Relaxed structures from a DFT study of the gas-phase abstraction IrH(CO)4 + OH → Ir(CO)4 + H2O

They can include metastable forms and fragments. Learned potentials proposed many of the starting structures.

The reactants' complex (4 C, 2 H, 1 Ir and 5 O atoms, doublet), relaxed in ωB97X-D3(BJ):
12
pbc="F F F"
Ir 0.21 -0.17 0.188
C -1.352 -1.267 -0.417
O -2.19 -1.972 -0.717
C 0.725 0.401 -1.665
O 0.987 0.741 -2.712
C 1.642 -1.392 0.584
O 2.49 -2.086 0.891
C 0.698 1.531 1.019
O 1.085 2.461 1.553
H -0.351 -0.527 1.659
O -1.757 1.02 -0.609
H -2.187 1.259 0.226
